Relaxed structures from a DFT study of the I2 stacking fault on (0001) in a random hcp Ru0.917W0.083 alloy

They can include metastable forms and reference structures, such as a clean host or a free molecule. Learned potentials proposed many of the starting structures, and made any amorphous part.

The alloy (Ru66W6), relaxed in r2SCAN:
72
Lattice="8.1501 -4.7055 0 0 9.411 0 -1.3584 -0.7842 12.9361" pbc="T T T"
Ru 4.074 -2.344 1.121
Ru 6.8 -2.347 1.105
Ru 0.003 0.008 1.076
Ru 2.718 -0.029 1.104
Ru 5.426 -0.02 1.089
Ru 1.338 2.391 1.075
Ru 4.054 2.353 1.134
W 6.779 2.365 1.073
Ru 0.015 4.693 1.111
Ru 2.713 4.706 1.093
Ru 5.429 4.7 1.095
Ru 1.374 7.075 1.104
Ru 6.783 -3.919 3.235
Ru 5.435 -1.563 3.24
W 1.355 0.791 3.232
Ru 4.094 0.787 3.229
Ru 6.797 0.788 3.241
Ru -0.013 3.14 3.246
Ru 2.713 3.143 3.238
Ru 5.441 3.132 3.243
Ru 1.356 5.482 3.233
Ru 4.074 5.483 3.238
Ru 0.001 7.838 3.24
Ru 2.713 -1.584 3.257
Ru 4.088 -2.361 5.37
Ru 6.788 -2.363 5.355
Ru -0.016 0.005 5.38
Ru 2.695 0.002 5.354
Ru 5.444 0 5.366
W 4.057 2.348 5.376
Ru 6.801 2.34 5.359
Ru 1.348 2.357 5.378
Ru -0.002 4.709 5.374
Ru 2.714 4.718 5.353
Ru 5.436 4.723 5.364
Ru 1.343 7.045 5.364
Ru 6.782 -3.906 7.529
W 2.704 -1.575 7.479
Ru 5.436 -1.554 7.535
Ru 1.343 0.79 7.522
Ru 4.1 0.792 7.529
Ru 6.79 0.784 7.53
Ru -0.01 3.137 7.535
Ru 2.722 3.147 7.539
Ru 5.439 3.136 7.538
Ru 1.364 5.474 7.525
Ru 4.065 5.481 7.528
Ru -0.011 7.846 7.536
Ru -0.002 0 9.644
Ru 2.715 0.007 9.64
Ru 6.804 2.342 9.649
Ru 0.006 4.71 9.646
Ru 5.442 4.711 9.649
W 4.095 -2.364 9.716
Ru 6.806 -2.362 9.659
Ru 5.439 0.009 9.662
Ru 4.069 2.35 9.65
Ru 1.363 2.35 9.655
Ru 2.708 4.714 9.664
Ru 1.359 7.048 9.656
Ru 6.774 -3.926 11.795
Ru 2.723 -1.573 11.796
Ru 5.454 -1.547 11.815
W 1.362 0.779 11.802
Ru 4.085 0.765 11.788
Ru 6.805 0.778 11.787
Ru 2.727 3.145 11.785
Ru 5.437 3.141 11.777
Ru 0.011 3.165 11.788
Ru 1.355 5.481 11.802
Ru 4.092 5.452 11.813
Ru -0.016 7.841 11.819

The alloy (Ru66W6), relaxed in r2SCAN:
72
Lattice="8.1501 -4.7055 0 0 9.411 0 0 -1.5685 12.9357" pbc="T T T"
Ru 6.803 -3.915 1.019
Ru 2.733 -1.586 1.01
Ru 5.436 -1.566 0.983
Ru 1.332 0.814 1.018
Ru 4.109 0.792 1.036
Ru 6.77 0.792 1.017
Ru 0.013 3.116 1.017
Ru 2.71 3.146 1.022
Ru 5.42 3.115 0.998
Ru 1.383 5.49 1.006
Ru 4.051 5.494 1.012
W 0.014 7.853 1.036
W 2.704 0.007 3.227
Ru 5.465 -0.02 3.224
Ru 4.069 2.371 3.236
Ru 6.799 2.351 3.242
Ru 5.425 4.691 3.249
Ru 1.351 7.044 3.248
Ru 8.126 -4.695 3.277
Ru 4.078 -2.373 3.275
Ru 6.806 -2.353 3.258
Ru 8.14 0.005 3.258
Ru 1.348 2.365 3.254
Ru 2.721 4.707 3.258
Ru 5.448 -3.143 5.394
Ru 1.352 -0.779 5.407
Ru 4.055 -0.776 5.378
Ru 6.8 -0.781 5.388
Ru 0.004 1.563 5.394
Ru 2.709 1.571 5.398
W 5.421 1.565 5.38
Ru 1.355 3.926 5.4
Ru 4.074 3.933 5.39
Ru 6.791 3.932 5.391
Ru 0.005 6.263 5.4
Ru 2.704 6.269 5.385
Ru 8.14 -4.696 7.52
W 4.065 -2.359 7.456
Ru 6.795 -2.339 7.514
Ru 2.705 0.006 7.523
Ru 5.454 0.009 7.525
Ru 8.145 0.002 7.519
Ru 6.795 2.348 7.523
Ru 1.347 2.353 7.514
Ru 4.079 2.358 7.521
Ru 2.718 4.691 7.517
Ru 5.425 4.692 7.515
Ru 1.346 7.063 7.522
W 5.454 -3.147 9.744
Ru 1.35 -0.778 9.665
Ru 4.081 -0.777 9.68
Ru 6.792 -0.766 9.688
Ru 0.014 1.556 9.681
Ru 2.719 1.576 9.688
Ru 5.426 1.562 9.663
Ru 1.366 3.923 9.671
Ru 4.064 3.928 9.695
Ru 6.801 3.927 9.677
Ru 0.009 6.267 9.704
Ru 2.72 6.258 9.669
Ru 8.142 -4.702 11.81
Ru 4.061 -2.362 11.807
Ru 6.812 -2.346 11.817
W 2.71 -0.001 11.806
Ru 5.445 0.009 11.81
Ru 6.792 2.349 11.8
Ru 1.348 2.354 11.811
Ru 4.09 2.353 11.804
Ru 0.007 4.703 11.801
Ru 2.714 4.702 11.811
Ru 5.433 4.683 11.824
Ru 1.366 7.049 11.806

The alloy (Ru66W6), relaxed in r2SCAN:
72
Lattice="8.1501 -4.7055 0 0 9.411 0 1.3584 -0.7842 12.9364" pbc="T T T"
Ru 6.804 -3.909 1.022
Ru 5.433 -1.568 1.016
Ru 8.163 -1.577 1.031
Ru 1.337 0.789 1.028
Ru 4.094 0.786 1.012
Ru 6.785 0.789 1.022
Ru 5.42 3.13 1.023
W 8.146 3.137 1.039
Ru 2.717 3.155 1.032
Ru 1.373 5.49 1.023
Ru 4.065 5.491 1.024
Ru 2.715 7.831 1.031
Ru 6.789 -0.774 3.15
Ru 8.134 -3.152 3.166
Ru 4.085 -0.778 3.16
Ru 8.168 1.535 3.172
W 2.732 1.555 3.15
Ru 5.457 1.566 3.164
Ru 1.343 3.941 3.168
Ru 4.086 3.95 3.183
Ru 6.776 3.96 3.167
Ru 2.695 6.264 3.152
Ru 5.44 6.264 3.151
Ru 1.348 8.606 3.208
Ru 8.17 -4.709 5.392
Ru 6.81 -2.353 5.41
Ru 2.723 -0.015 5.421
Ru 5.409 0.004 5.367
Ru 8.155 -0.032 5.4
Ru 1.358 2.357 5.404
Ru 4.061 2.373 5.422
W 6.774 2.368 5.404
Ru 2.707 4.693 5.418
Ru 5.415 4.71 5.394
Ru 1.365 7.062 5.418
Ru 4.043 7.068 5.394
W 5.421 -1.568 7.475
Ru 8.15 -1.555 7.547
Ru 1.351 0.79 7.549
Ru 6.807 0.79 7.546
Ru 2.709 3.139 7.543
Ru 1.352 5.49 7.55
Ru 4.078 5.479 7.545
Ru 6.781 5.482 7.542
Ru 4.068 0.788 7.553
Ru 5.439 3.14 7.551
Ru 8.152 3.133 7.556
Ru 2.709 7.846 7.551
Ru 8.166 -4.701 9.664
W 6.814 -2.366 9.716
Ru 2.715 0.006 9.651
Ru 5.438 0.004 9.675
Ru 8.143 0.012 9.671
Ru 1.374 2.341 9.673
Ru 6.785 2.344 9.662
Ru 4.076 2.358 9.674
Ru 2.726 4.704 9.658
Ru 5.422 4.712 9.676
Ru 4.08 7.038 9.67
Ru 1.367 7.053 9.687
Ru 5.418 -1.588 11.831
Ru 1.351 0.796 11.827
Ru 6.815 0.803 11.831
Ru 2.701 3.142 11.828
Ru 5.453 3.143 11.827
Ru 8.148 3.136 11.831
Ru 1.361 5.485 11.819
Ru 4.074 5.488 11.845
Ru 6.794 5.476 11.85
Ru 2.73 7.828 11.819
Ru 8.17 -1.564 11.857
W 4.072 0.788 11.86

The alloy (Ru66W6), relaxed in r2SCAN:
72
Lattice="8.1501 -4.7055 0 0 9.411 0 -1.3584 0.7842 12.9366" pbc="T T T"
Ru 5.435 -1.567 1.049
Ru 1.329 0.793 1.048
Ru 4.1 0.779 1.048
Ru 6.783 0.789 1.049
Ru 2.713 3.162 1.045
Ru 4.065 5.495 1.048
Ru 6.803 -3.906 1.052
Ru 0.01 3.13 1.058
Ru 5.421 3.127 1.058
Ru 1.374 5.484 1.052
W 0.003 7.846 1.053
Ru 2.719 7.827 1.058
Ru 4.072 -0.807 3.167
Ru 6.793 -0.782 3.17
Ru -0.015 1.586 3.169
W 2.729 1.572 3.175
Ru 5.447 1.581 3.168
Ru 1.339 3.922 3.188
Ru 4.086 3.931 3.184
Ru 6.789 3.919 3.177
Ru 0.006 6.268 3.197
Ru 2.713 6.272 3.162
Ru 5.433 6.268 3.18
Ru 1.37 8.61 3.19
Ru 6.804 -3.906 5.324
Ru 2.729 -1.576 5.33
Ru 5.436 -1.562 5.308
Ru 4.112 0.747 5.316
Ru 1.32 0.786 5.33
Ru 6.792 0.775 5.322
Ru 0.003 3.122 5.306
W 5.416 3.122 5.337
Ru 2.7 3.154 5.329
Ru 1.386 5.48 5.321
Ru 4.05 5.494 5.312
Ru 0.012 7.85 5.299
W 2.667 0.044 7.456
Ru 6.766 -2.359 7.552
Ru 5.445 0.005 7.555
Ru 6.804 2.334 7.584
Ru 1.354 2.36 7.585
Ru 4.081 2.362 7.551
Ru -0.006 4.735 7.554
Ru 2.732 4.718 7.552
Ru 5.414 4.722 7.568
Ru 1.348 7.04 7.568
Ru 4.086 7.048 7.56
Ru -0.026 9.404 7.56
Ru 5.452 -3.133 9.697
W 4.089 -0.79 9.724
Ru 6.807 -0.794 9.697
Ru -0.004 1.57 9.688
Ru 2.73 1.571 9.7
Ru 5.42 1.575 9.691
Ru 1.359 3.93 9.7
Ru 4.067 3.914 9.711
Ru 6.792 3.921 9.708
Ru 0.013 6.273 9.699
Ru 2.706 6.272 9.691
Ru 1.367 8.607 9.692
Ru 6.779 -2.333 11.813
Ru 2.699 -0.022 11.828
Ru 5.448 0.004 11.833
Ru 6.795 2.344 11.82
Ru 4.091 2.367 11.824
Ru -0.019 4.71 11.815
Ru 2.737 4.709 11.814
Ru 5.429 4.707 11.818
Ru 4.078 7.045 11.837
Ru 1.358 7.061 11.827
Ru 0.011 9.392 11.805
W 1.358 2.353 11.853

The alloy (Ru66W6), relaxed in r2SCAN:
72
Lattice="8.1501 -4.7055 0 0 9.411 0 0 1.5685 12.9346" pbc="T T T"
Ru 5.435 -1.564 1.038
Ru 1.325 0.796 1.045
Ru 4.097 0.779 1.039
Ru 6.786 0.79 1.045
Ru 0.014 3.13 1.044
Ru 2.71 3.163 1.029
Ru 1.375 5.489 1.035
Ru 4.069 5.497 1.045
Ru 6.799 5.51 1.039
W 0.001 7.845 1.018
Ru 5.419 3.124 1.051
Ru 2.721 7.829 1.053
Ru 8.137 -3.124 3.216
Ru 4.069 -0.808 3.215
Ru 6.797 -0.781 3.195
W 2.718 1.571 3.183
Ru 5.456 1.572 3.194
Ru 1.339 3.923 3.215
Ru 4.083 3.93 3.21
Ru 6.795 3.913 3.202
Ru 0 6.269 3.221
Ru 2.716 6.265 3.195
Ru 5.432 6.264 3.199
Ru 1.367 8.61 3.221
Ru 5.439 -1.571 5.317
Ru 8.148 -1.57 5.32
Ru 1.349 0.788 5.34
Ru 4.062 0.775 5.319
Ru 6.793 0.778 5.342
Ru 2.707 3.141 5.332
W 5.419 3.13 5.335
Ru 1.366 5.486 5.332
Ru 4.076 5.501 5.334
Ru 6.793 5.502 5.336
Ru 0.003 7.834 5.326
Ru 2.713 7.83 5.332
Ru 2.718 1.588 7.447
Ru 8.138 -3.125 7.469
W 4.046 -0.814 7.462
Ru 6.799 -0.797 7.464
Ru 5.455 1.571 7.496
Ru 8.137 1.575 7.461
Ru 1.345 3.91 7.482
Ru 4.07 3.924 7.494
Ru 6.788 3.919 7.462
Ru 2.7 6.272 7.462
Ru 5.437 6.263 7.467
Ru 1.342 8.62 7.47
Ru 6.797 -2.361 9.701
Ru 2.713 0.011 9.698
W 5.478 0.029 9.741
Ru 1.347 2.343 9.696
Ru 4.088 2.36 9.693
Ru 6.796 2.358 9.698
Ru 0.022 4.702 9.716
Ru 2.728 4.725 9.71
Ru 5.404 4.703 9.708
Ru 4.065 7.05 9.715
Ru 1.375 7.065 9.702
Ru 0.021 9.428 9.741
Ru 8.139 -1.554 11.834
Ru 1.376 0.769 11.836
Ru 5.447 3.149 11.84
Ru 1.341 5.495 11.84
Ru 0.002 7.835 11.85
Ru 2.719 7.844 11.846
Ru 5.431 -1.575 11.855
Ru 4.061 0.765 11.864
Ru 6.802 0.788 11.861
W 2.719 3.135 11.864
Ru 4.096 5.495 11.853
Ru 6.781 5.492 11.853

The alloy (Ru66W6), relaxed in r2SCAN:
72
Lattice="8.1501 -4.7055 0 0 9.411 0 1.3584 0.7842 12.9351" pbc="T T T"
W 8.151 3.135 1.049
Ru 5.44 -1.567 1.086
Ru 8.156 -1.575 1.06
Ru 1.336 0.791 1.069
Ru 4.084 0.777 1.077
Ru 6.788 0.779 1.055
Ru 5.42 3.128 1.068
Ru 2.711 3.156 1.053
Ru 1.37 5.486 1.077
Ru 4.074 5.497 1.065
Ru 6.8 5.505 1.078
Ru 2.718 7.838 1.071
Ru 8.141 -3.129 3.205
Ru 4.072 -0.807 3.216
Ru 6.799 -0.777 3.18
W 2.714 1.579 3.158
Ru 5.462 1.577 3.191
Ru 8.153 1.566 3.194
Ru 1.34 3.924 3.206
Ru 4.083 3.933 3.193
Ru 6.798 3.913 3.184
Ru 2.719 6.268 3.19
Ru 5.429 6.27 3.184
Ru 1.371 8.619 3.21
Ru 8.144 -1.573 5.348
Ru 4.049 0.786 5.338
Ru 8.157 3.127 5.343
Ru 4.074 5.502 5.346
Ru 5.446 -1.574 5.356
Ru 1.347 0.793 5.381
Ru 6.798 0.781 5.358
Ru 2.707 3.138 5.363
W 5.42 3.13 5.37
Ru 1.359 5.493 5.372
Ru 6.794 5.509 5.36
Ru 2.703 7.829 5.357
Ru 8.14 -3.129 7.489
W 4.071 -0.784 7.457
Ru 6.787 -0.771 7.489
Ru 2.703 1.574 7.465
Ru 5.447 1.564 7.497
Ru 8.145 1.571 7.477
Ru 1.353 3.923 7.485
Ru 4.07 3.93 7.49
Ru 6.803 3.926 7.47
Ru 2.718 6.262 7.484
Ru 5.421 6.264 7.485
Ru 1.344 8.634 7.488
Ru 8.179 -1.563 9.61
Ru 1.374 0.775 9.621
Ru 4.065 0.785 9.626
Ru 6.801 0.793 9.641
Ru 2.708 3.142 9.624
Ru 5.439 3.149 9.584
Ru 8.15 3.13 9.622
Ru 1.353 5.479 9.606
Ru 4.06 5.478 9.631
Ru 6.788 5.482 9.629
Ru 2.713 7.851 9.618
W 5.477 -1.595 9.702
Ru 2.735 -0.018 11.815
Ru 1.339 2.341 11.849
Ru 6.804 -2.365 11.861
Ru 5.449 -0.004 11.876
Ru 8.145 -0.004 11.87
W 4.095 2.351 11.878
Ru 6.808 2.351 11.861
Ru 2.695 4.727 11.86
Ru 5.444 4.729 11.855
Ru 8.143 4.724 11.869
Ru 1.365 7.042 11.862
Ru 4.05 7.058 11.875

The alloy (Ru66W6), relaxed in r2SCAN:
72
Lattice="8.1492 -4.705 0 0 9.4099 0 -1.3582 -0.7842 12.9378" pbc="T T T"
W -0.045 -0.026 1.019
Ru 4.071 -2.364 1.11
Ru 6.788 -2.333 1.096
Ru 2.718 0.001 1.092
Ru 5.44 -0.005 1.134
Ru 6.779 2.342 1.096
Ru 1.358 2.355 1.111
Ru 4.057 2.356 1.086
Ru 0.002 4.709 1.098
Ru 2.712 4.706 1.108
Ru 5.423 4.707 1.116
Ru 1.377 7.048 1.1
Ru 6.794 -3.902 3.233
Ru 2.703 -1.576 3.236
Ru 5.441 -1.575 3.235
Ru 4.083 0.803 3.238
Ru 6.803 0.792 3.242
Ru -0.01 3.142 3.241
Ru 2.735 3.134 3.237
Ru 5.439 3.132 3.234
Ru 1.354 5.5 3.239
Ru 0.012 7.833 3.235
W 1.37 0.793 3.281
Ru 4.078 5.488 3.258
Ru 6.8 -2.361 5.366
Ru 4.061 -2.348 5.351
Ru -0.018 -0.003 5.362
Ru 2.729 -0.019 5.383
W 5.432 -0.001 5.37
Ru 1.356 2.37 5.391
Ru 4.083 2.357 5.354
Ru 6.783 2.366 5.375
Ru 0.014 4.703 5.355
Ru 2.705 4.708 5.355
Ru 5.437 4.695 5.363
Ru 1.361 7.055 5.372
Ru 6.799 -3.9 7.541
Ru 2.7 -1.577 7.54
Ru 5.449 -1.566 7.535
Ru 1.357 0.778 7.505
Ru 4.078 0.798 7.541
Ru 6.8 0.784 7.547
Ru -0.017 3.144 7.53
Ru 2.733 3.125 7.528
Ru 5.428 3.124 7.526
Ru 1.354 5.491 7.527
W 4.082 5.481 7.536
Ru 0.003 7.836 7.528
Ru 4.075 2.35 9.649
Ru 1.36 7.054 9.64
Ru 6.788 -2.362 9.657
Ru 4.064 -2.349 9.67
Ru -0.007 -0.004 9.65
Ru 2.728 -0.007 9.653
Ru 5.425 -0.002 9.658
W 1.356 2.353 9.659
Ru 6.785 2.356 9.652
Ru 0.01 4.709 9.666
Ru 2.708 4.712 9.679
Ru 5.441 4.699 9.653
Ru 6.809 -3.903 11.802
W 2.708 -1.569 11.82
Ru 5.458 -1.558 11.8
Ru 1.341 0.781 11.816
Ru 4.069 0.803 11.786
Ru 6.789 0.787 11.78
Ru 2.732 3.128 11.818
Ru 5.43 3.122 11.808
Ru -0.02 3.151 11.802
Ru 1.354 5.486 11.808
Ru 4.086 5.475 11.776
Ru -0.003 7.836 11.779

The alloy (Ru66W6), relaxed in r2SCAN:
72
Lattice="8.1492 -4.705 0 0 9.4099 0 0 -1.5683 12.9355" pbc="T T T"
Ru 6.786 -3.918 1.003
Ru 2.707 -1.608 1.022
Ru 5.438 -1.559 1.023
Ru 8.121 -1.567 1.023
W 1.326 0.79 0.999
Ru 6.768 0.787 0.998
Ru 5.435 3.128 1.01
Ru 2.733 3.153 0.994
Ru 1.376 5.509 1.014
Ru 4.057 5.504 1.012
Ru 0.001 7.826 1.01
Ru 4.098 0.818 1.05
Ru 8.143 -4.711 3.24
Ru 4.085 -2.354 3.241
Ru 6.811 -2.366 3.231
Ru 5.432 0 3.229
W 2.763 -0.02 3.286
Ru 1.343 2.374 3.265
Ru 4.074 2.362 3.253
Ru 6.791 2.352 3.25
Ru 0.03 4.701 3.255
Ru 2.694 4.699 3.252
Ru 5.452 4.692 3.285
Ru 1.345 7.043 3.259
Ru 5.42 -3.133 5.386
Ru 1.346 -0.79 5.404
Ru 4.083 -0.805 5.403
W 6.791 -0.787 5.396
Ru 0.008 1.558 5.381
Ru 2.712 1.573 5.411
Ru 5.441 1.571 5.382
Ru 8.144 1.578 5.392
Ru 1.372 3.914 5.39
Ru 4.063 3.924 5.389
Ru 6.803 3.912 5.397
Ru 2.72 6.273 5.394
Ru 4.063 -2.359 7.541
Ru 6.809 -2.351 7.52
Ru 0.008 0.016 7.531
Ru 2.713 -0.008 7.501
Ru 5.441 0.01 7.523
Ru 4.092 2.337 7.513
Ru 6.783 2.339 7.518
Ru 1.342 2.357 7.525
Ru 0.009 4.701 7.525
Ru 2.71 4.712 7.51
W 5.436 4.694 7.497
Ru 1.362 7.054 7.515
Ru 5.423 -3.133 9.706
Ru 8.146 -3.14 9.679
Ru 1.346 -0.787 9.687
Ru 4.09 -0.789 9.671
Ru 6.787 -0.783 9.673
W 2.713 1.58 9.683
Ru 5.446 1.566 9.695
Ru 8.138 1.574 9.685
Ru 1.367 3.932 9.696
Ru 4.067 3.938 9.696
Ru 6.794 3.913 9.686
Ru 2.717 6.272 9.665
Ru 8.147 -4.696 11.804
W 4.053 -2.341 11.83
Ru 6.806 -2.339 11.81
Ru 2.7 0.003 11.809
Ru 5.44 0.003 11.801
Ru 8.146 -0.006 11.799
Ru 1.348 2.359 11.815
Ru 4.088 2.354 11.816
Ru 6.786 2.355 11.824
Ru 2.715 4.7 11.814
Ru 5.428 4.694 11.798
Ru 1.352 7.059 11.803

The alloy (Ru66W6), relaxed in r2SCAN:
72
Lattice="8.1492 -4.705 0 0 9.4099 0 1.3582 -0.7842 12.9374" pbc="T T T"
Ru 5.439 -1.574 1.017
Ru 8.15 -1.564 1.031
W 1.35 0.771 1.001
Ru 4.074 0.779 1.045
Ru 6.791 0.782 1.018
Ru 2.704 3.148 1.01
Ru 5.429 3.13 1.034
Ru 8.137 3.132 1.021
Ru 1.357 5.494 1.025
Ru 4.074 5.493 1.026
Ru 6.778 5.483 1.026
Ru 2.717 7.837 1.033
Ru 4.085 -0.805 3.144
Ru 1.354 3.927 3.147
Ru 4.071 3.919 3.149
Ru 5.447 -3.116 3.166
Ru 8.14 -3.125 3.166
Ru 6.781 -0.793 3.165
Ru 5.459 1.582 3.174
Ru 8.167 1.588 3.157
Ru 6.813 3.919 3.162
Ru 2.702 6.255 3.169
Ru 1.347 8.615 3.174
W 2.773 1.613 3.258
Ru 8.173 -4.706 5.399
Ru 6.78 -2.356 5.39
Ru 2.703 -0.018 5.414
Ru 5.426 0.002 5.398
W 8.13 -0.002 5.41
Ru 1.338 2.324 5.405
Ru 4.078 2.351 5.434
Ru 6.785 2.366 5.394
Ru 2.722 4.708 5.391
Ru 5.416 4.706 5.395
Ru 4.068 7.044 5.42
Ru 1.376 7.059 5.411
Ru 5.425 -1.567 7.541
Ru 6.795 0.789 7.544
Ru 2.703 3.147 7.544
Ru 5.452 3.133 7.548
Ru 8.146 3.124 7.54
Ru 1.363 5.484 7.547
Ru 4.071 5.489 7.538
W 6.795 5.48 7.531
Ru 2.716 -1.567 7.558
Ru 8.162 -1.559 7.558
Ru 1.366 0.792 7.557
Ru 4.072 0.77 7.553
W 4.072 2.364 9.644
Ru 6.784 -2.353 9.683
Ru 2.706 -0.002 9.688
Ru 5.451 -0.006 9.663
Ru 8.147 0.005 9.666
Ru 1.353 2.346 9.678
Ru 6.804 2.348 9.683
Ru 2.725 4.717 9.681
Ru 5.425 4.722 9.686
Ru 8.155 4.692 9.669
Ru 4.084 7.048 9.654
Ru 1.35 7.059 9.666
W 5.419 -1.561 11.847
Ru 8.167 -1.556 11.844
Ru 1.347 0.795 11.834
Ru 4.06 0.792 11.844
Ru 6.804 0.792 11.833
Ru 2.704 3.142 11.827
Ru 5.451 3.136 11.849
Ru 8.14 3.133 11.848
Ru 1.354 5.485 11.835
Ru 4.075 5.48 11.849
Ru 6.785 5.475 11.827
Ru 2.707 7.838 11.824

The alloy (Ru66W6), relaxed in r2SCAN:
72
Lattice="8.1492 -4.705 0 0 9.4099 0 -1.3582 0.7842 12.9373" pbc="T T T"
W 1.338 0.767 1.016
Ru 0.01 3.145 1.048
Ru 2.709 3.151 1.038
Ru -0.015 7.84 1.044
Ru 2.726 -1.571 1.053
Ru 5.439 -1.57 1.05
Ru 4.078 0.777 1.058
Ru 6.792 0.781 1.062
Ru 5.438 3.135 1.053
Ru 1.367 5.49 1.059
Ru 4.071 5.491 1.061
Ru 6.781 5.478 1.058
Ru 4.073 -0.792 3.175
Ru 6.799 -0.781 3.17
Ru -0.006 1.581 3.174
W 2.725 1.582 3.243
Ru 5.449 1.58 3.175
Ru 1.346 3.922 3.183
Ru 4.09 3.917 3.164
Ru 6.794 3.917 3.185
Ru 0.003 6.28 3.171
Ru 2.718 6.268 3.177
Ru 5.435 6.268 3.171
Ru 1.365 8.615 3.18
Ru 2.707 -1.562 5.315
Ru 5.445 -1.581 5.299
Ru 1.354 0.753 5.299
W 6.794 0.768 5.322
Ru 0.001 3.132 5.335
Ru 5.415 3.147 5.316
Ru 2.736 3.164 5.331
Ru 1.378 5.492 5.318
Ru 4.08 5.485 5.311
Ru 6.778 5.486 5.327
Ru 0.002 7.848 5.327
Ru 4.075 0.765 5.351
W 4.082 -2.346 7.537
Ru 1.362 2.355 7.548
Ru 4.071 2.351 7.546
Ru 2.716 4.702 7.543
Ru 6.81 -2.35 7.561
Ru 2.718 0.003 7.585
Ru 5.435 0.016 7.564
Ru 6.791 2.364 7.566
Ru 0 4.7 7.557
Ru 5.449 4.694 7.566
Ru 1.335 7.05 7.551
Ru -0.032 9.401 7.569
Ru 4.075 -0.79 9.711
Ru 6.777 -0.788 9.69
Ru -0.007 1.571 9.71
Ru 2.732 1.571 9.689
Ru 5.431 1.571 9.713
W 1.359 3.93 9.69
Ru 4.078 3.917 9.697
Ru 6.783 3.922 9.697
Ru 0.004 6.288 9.704
Ru 2.709 6.289 9.703
Ru 5.428 6.265 9.701
Ru 1.359 8.623 9.689
Ru 6.781 -2.338 11.812
W 2.71 0.001 11.827
Ru 5.45 0.015 11.838
Ru 6.788 2.349 11.826
Ru 1.342 2.357 11.845
Ru 4.088 2.365 11.814
Ru -0.012 4.71 11.82
Ru 2.734 4.706 11.83
Ru 5.426 4.7 11.836
Ru 1.357 7.046 11.834
Ru 4.069 7.043 11.822
Ru -0.011 9.407 11.807

The alloy (Ru66W6), relaxed in r2SCAN:
72
Lattice="8.1492 -4.705 0 0 9.4099 0 0 1.5683 12.9381" pbc="T T T"
Ru 5.435 -1.572 1.041
W 1.343 0.771 0.987
Ru 4.073 0.776 1.047
Ru 6.788 0.779 1.047
Ru 5.439 3.143 1.043
Ru 8.132 3.138 1.032
Ru 0.009 3.151 1.04
Ru 2.708 3.152 1.027
Ru 1.36 5.487 1.039
Ru 6.777 5.477 1.048
Ru 2.722 7.838 1.044
Ru 4.071 5.492 1.052
Ru 8.144 -3.123 3.195
Ru 4.067 -0.796 3.189
Ru 6.8 -0.788 3.197
Ru 5.448 1.583 3.198
Ru 1.345 3.922 3.206
Ru 4.091 3.915 3.19
Ru 6.796 3.911 3.202
Ru 0.008 6.282 3.202
Ru 2.714 6.275 3.2
Ru 5.433 6.274 3.224
Ru 1.364 8.616 3.221
W 2.726 1.582 3.275
Ru 5.419 -1.567 5.321
Ru 1.345 0.779 5.323
Ru 4.084 0.767 5.346
W 6.793 0.781 5.332
Ru 0.011 3.134 5.341
Ru 5.445 3.148 5.328
Ru 8.14 3.15 5.343
Ru 2.717 3.158 5.333
Ru 1.366 5.483 5.328
Ru 4.074 5.49 5.327
Ru 6.789 5.482 5.336
Ru 2.725 7.843 5.327
Ru 4.058 -0.776 7.478
Ru 6.818 -0.796 7.485
Ru 0 1.577 7.473
Ru 2.722 1.569 7.451
Ru 5.43 1.586 7.497
Ru 1.335 3.927 7.474
Ru 4.083 3.901 7.474
Ru 6.789 3.903 7.464
Ru 0.011 6.264 7.475
Ru 2.696 6.293 7.456
W 5.425 6.261 7.492
Ru 1.365 8.607 7.473
Ru 6.794 -2.36 9.711
Ru 2.705 -0.01 9.699
Ru 5.454 -0.001 9.701
Ru 8.138 -0.003 9.711
Ru 1.347 2.343 9.737
Ru 6.772 2.344 9.725
Ru 4.096 2.35 9.68
W 2.742 4.731 9.678
Ru 5.449 4.693 9.735
Ru 1.362 7.079 9.722
Ru 4.074 7.09 9.721
Ru 0.005 9.41 9.706
Ru 8.134 -1.562 11.844
Ru 1.348 0.775 11.838
Ru 1.354 5.491 11.849
Ru 2.712 7.825 11.85
Ru 5.424 -1.577 11.862
W 4.07 0.783 11.852
Ru 6.798 0.792 11.857
Ru 2.705 3.144 11.854
Ru 5.438 3.142 11.852
Ru 8.145 3.133 11.86
Ru 4.081 5.489 11.851
Ru 6.79 5.488 11.858

The alloy (Ru66W6), relaxed in r2SCAN:
72
Lattice="8.1492 -4.705 0 0 9.4099 0 1.3582 0.7842 12.9383" pbc="T T T"
W 1.354 0.775 0.995
Ru 5.429 -1.571 1.073
Ru 8.159 -1.557 1.062
Ru 4.067 0.768 1.071
Ru 6.787 0.779 1.067
Ru 5.433 3.144 1.065
Ru 8.134 3.142 1.059
Ru 2.706 3.151 1.081
Ru 1.364 5.483 1.078
Ru 4.072 5.49 1.066
Ru 6.784 5.477 1.084
Ru 2.722 7.839 1.072
Ru 8.149 -3.119 3.192
Ru 4.06 -0.801 3.179
Ru 6.803 -0.788 3.181
Ru 5.448 1.585 3.189
Ru 8.156 1.577 3.178
Ru 1.344 3.921 3.199
Ru 4.094 3.917 3.177
Ru 6.795 3.912 3.184
Ru 2.713 6.279 3.193
Ru 5.437 6.273 3.211
Ru 1.366 8.616 3.205
W 2.73 1.584 3.258
Ru 5.415 -1.563 5.34
Ru 1.339 0.777 5.342
Ru 1.369 5.483 5.349
Ru 4.066 5.488 5.342
Ru 8.153 -1.575 5.359
Ru 4.086 0.766 5.372
W 6.792 0.782 5.366
Ru 5.443 3.145 5.352
Ru 8.139 3.149 5.368
Ru 2.714 3.156 5.381
Ru 6.792 5.476 5.365
Ru 2.721 7.835 5.371
Ru 8.153 -3.119 7.492
Ru 4.06 -0.795 7.475
Ru 6.8 -0.792 7.495
Ru 2.716 1.569 7.464
Ru 5.429 1.58 7.495
Ru 8.161 1.574 7.481
Ru 1.345 3.924 7.482
Ru 4.086 3.909 7.484
Ru 6.792 3.909 7.485
Ru 2.71 6.277 7.494
W 5.438 6.273 7.494
Ru 1.362 8.614 7.485
Ru 8.122 -1.566 9.634
Ru 1.364 0.779 9.606
Ru 4.064 0.773 9.618
Ru 6.8 0.803 9.588
W 2.71 3.127 9.625
Ru 5.451 3.147 9.632
Ru 8.152 3.133 9.635
Ru 1.352 5.494 9.634
Ru 4.078 5.499 9.645
Ru 6.791 5.484 9.628
Ru 2.726 7.834 9.62
Ru 5.422 -1.569 9.653
Ru 2.701 -0.012 11.833
Ru 6.798 -2.368 11.883
W 5.439 0.023 11.851
Ru 8.161 -0.009 11.874
Ru 1.316 2.348 11.853
Ru 4.103 2.381 11.869
Ru 6.798 2.366 11.869
Ru 2.712 4.72 11.858
Ru 5.435 4.708 11.854
Ru 8.159 4.712 11.87
Ru 1.374 7.045 11.883
Ru 4.055 7.039 11.873
